Relaxed structures from a DFT study of interstitial O at the (211) twin boundary in C11b MoSi2

They can include metastable forms and reference structures, such as a clean host or a free molecule. Learned potentials proposed many of the starting structures, and made any amorphous part.

A slab (Mo54OSi108), relaxed in r2SCAN with the first 27 atoms held:
163
Lattice="9.3072 3.9741 0 -2.8638 7.9482 0 0 0 37.88" pbc="T T F"
Si 3.594 4.459 16.245
Si -1.418 8.433 16.245
Si 5.742 8.433 16.245
Mo 1.453 3.088 16.674
Mo 3.601 7.062 16.674
Mo 5.749 11.036 16.674
Si 1.408 5.668 17.004
Si 8.568 5.668 17.004
Si 3.556 9.642 17.004
Si 2.414 1.414 18.241
Mo 4.373 2.893 18.238
Si -0.395 4.103 18.222
Si 6.764 4.103 18.222
Si 4.562 5.388 18.241
Mo -0.639 6.867 18.238
Mo 6.521 6.867 18.238
Si 1.752 8.077 18.222
Si 6.71 9.362 18.241
Si 1.387 5.667 19.472
Si 8.547 5.667 19.472
Si 3.535 9.641 19.472
Mo 1.431 3.083 19.799
Mo 3.579 7.056 19.799
Mo 5.727 11.031 19.799
Si 3.576 4.454 20.228
Si -1.435 8.428 20.228
Si 5.724 8.428 20.228
Si 2.681 2.358 6.499
Si 4.829 6.332 6.499
Si 6.977 10.306 6.499
Mo 0.689 0.852 6.986
Mo 2.837 4.826 6.986
Mo 4.984 8.8 6.986
Si 0.677 3.493 7.382
Si 7.836 3.493 7.382
Si 2.824 7.467 7.382
Si 0.742 5.976 7.827
Si 7.901 5.976 7.827
Si 2.889 9.951 7.827
Mo -1.43 4.635 8.3
Mo 5.729 4.635 8.3
Mo 0.718 8.609 8.3
Si 3.605 3.22 8.677
Si -1.407 7.194 8.677
Si 5.753 7.194 8.677
Si 1.425 1.798 9.207
Si 3.572 5.772 9.207
Si 5.72 9.746 9.207
Mo 1.432 4.366 9.721
Mo 8.592 4.366 9.721
Mo 3.58 8.34 9.721
Si -0.712 2.965 10.15
Si 6.447 2.965 10.15
Si 1.436 6.939 10.15
Si -0.715 5.507 10.583
Si 6.445 5.507 10.583
Si 1.433 9.481 10.583
Mo 4.307 4.109 11.09
Mo -0.705 8.084 11.09
Mo 6.455 8.084 11.09
Si 2.161 2.71 11.556
Si 4.309 6.684 11.556
Si 6.456 10.658 11.556
Si 0.007 1.279 12.024
Si 2.155 5.253 12.024
Si 4.303 9.227 12.024
Mo 0.007 3.852 12.501
Mo 7.167 3.852 12.501
Mo 2.155 7.826 12.501
Si 5.029 2.456 12.981
Si 0.017 6.43 12.981
Si 7.177 6.43 12.981
Si 5.014 4.998 13.399
Si 0.002 8.972 13.399
Si 7.162 8.972 13.399
Mo 2.875 3.588 13.91
Mo -2.136 7.562 13.909
Mo 5.023 7.562 13.909
Si 0.732 2.192 14.389
Si 2.88 6.167 14.389
Si 5.028 10.141 14.389
Si 0.699 4.723 14.807
Si 7.858 4.723 14.807
Si 2.847 8.697 14.807
Mo 5.726 3.33 15.302
Mo 0.714 7.305 15.302
Mo 7.874 7.305 15.302
Si 3.619 1.927 15.787
Si -1.392 5.901 15.787
Si 5.767 5.901 15.787
Si 3.602 1.924 20.683
Si -1.409 5.898 20.683
Si 5.75 5.898 20.683
Mo 5.707 3.325 21.184
Mo 0.696 7.299 21.184
Mo 7.855 7.299 21.185
Si 0.679 4.716 21.665
Si 7.838 4.716 21.665
Si 2.827 8.69 21.666
Si 0.713 2.186 22.083
Si 2.861 6.16 22.084
Si 5.008 10.134 22.083
Mo 2.852 3.582 22.566
Mo -2.159 7.557 22.565
Mo 5 7.556 22.564
Si 4.991 4.994 23.07
Si -0.019 8.968 23.07
Si 7.14 8.969 23.068
Si 5.009 2.454 23.489
Si -0.001 6.429 23.488
Si 7.157 6.428 23.488
Mo -0.007 3.849 23.989
Mo 7.149 3.848 23.987
Mo 2.139 7.822 23.991
Si -0.012 1.269 24.457
Si 2.136 5.244 24.459
Si 4.284 9.217 24.457
Si 2.135 2.707 24.925
Si 4.282 6.681 24.926
Si 6.429 10.655 24.922
Mo 4.279 4.101 25.382
Mo -0.727 8.081 25.383
Mo 6.427 8.078 25.375
Si -0.725 5.501 25.849
Si 6.433 5.503 25.851
Si 1.426 9.475 25.853
Si -0.725 2.962 26.323
Si 6.435 2.96 26.325
Si 1.421 6.937 26.334
Mo 1.428 4.362 26.802
Mo 8.577 4.359 26.789
Mo 3.569 8.333 26.803
Si 1.405 1.787 27.297
Si 3.561 5.754 27.301
Si 5.707 9.733 27.299
Si 3.557 3.212 27.734
Si -1.457 7.191 27.718
Si 5.715 7.193 27.723
Mo -1.449 4.621 28.156
Mo 5.699 4.613 28.166
Mo 0.699 8.582 28.196
Si 0.685 6.008 28.676
Si 7.841 6.021 28.669
Si 2.844 9.999 28.695
Si 0.708 3.472 29.208
Si 7.886 3.485 29.202
Si 2.879 7.466 29.177
Mo 0.683 0.938 29.559
Mo 2.858 4.89 29.608
Mo 5.018 8.868 29.587
Si 5.048 6.245 30.041
Si 2.856 2.268 30.1
Si -2.168 6.215 30.054
Si -0.243 7.697 30.378
Si 4.99 3.73 30.495
Si 7.153 7.701 30.487
Mo -0.058 5.096 30.889
Mo 7.108 5.095 30.902
Mo 2.132 9.052 30.931
Si -0.17 2.634 31.429
Si 2.414 6.586 31.449
Si 4.117 10.54 31.376
O 0.722 7.243 31.709
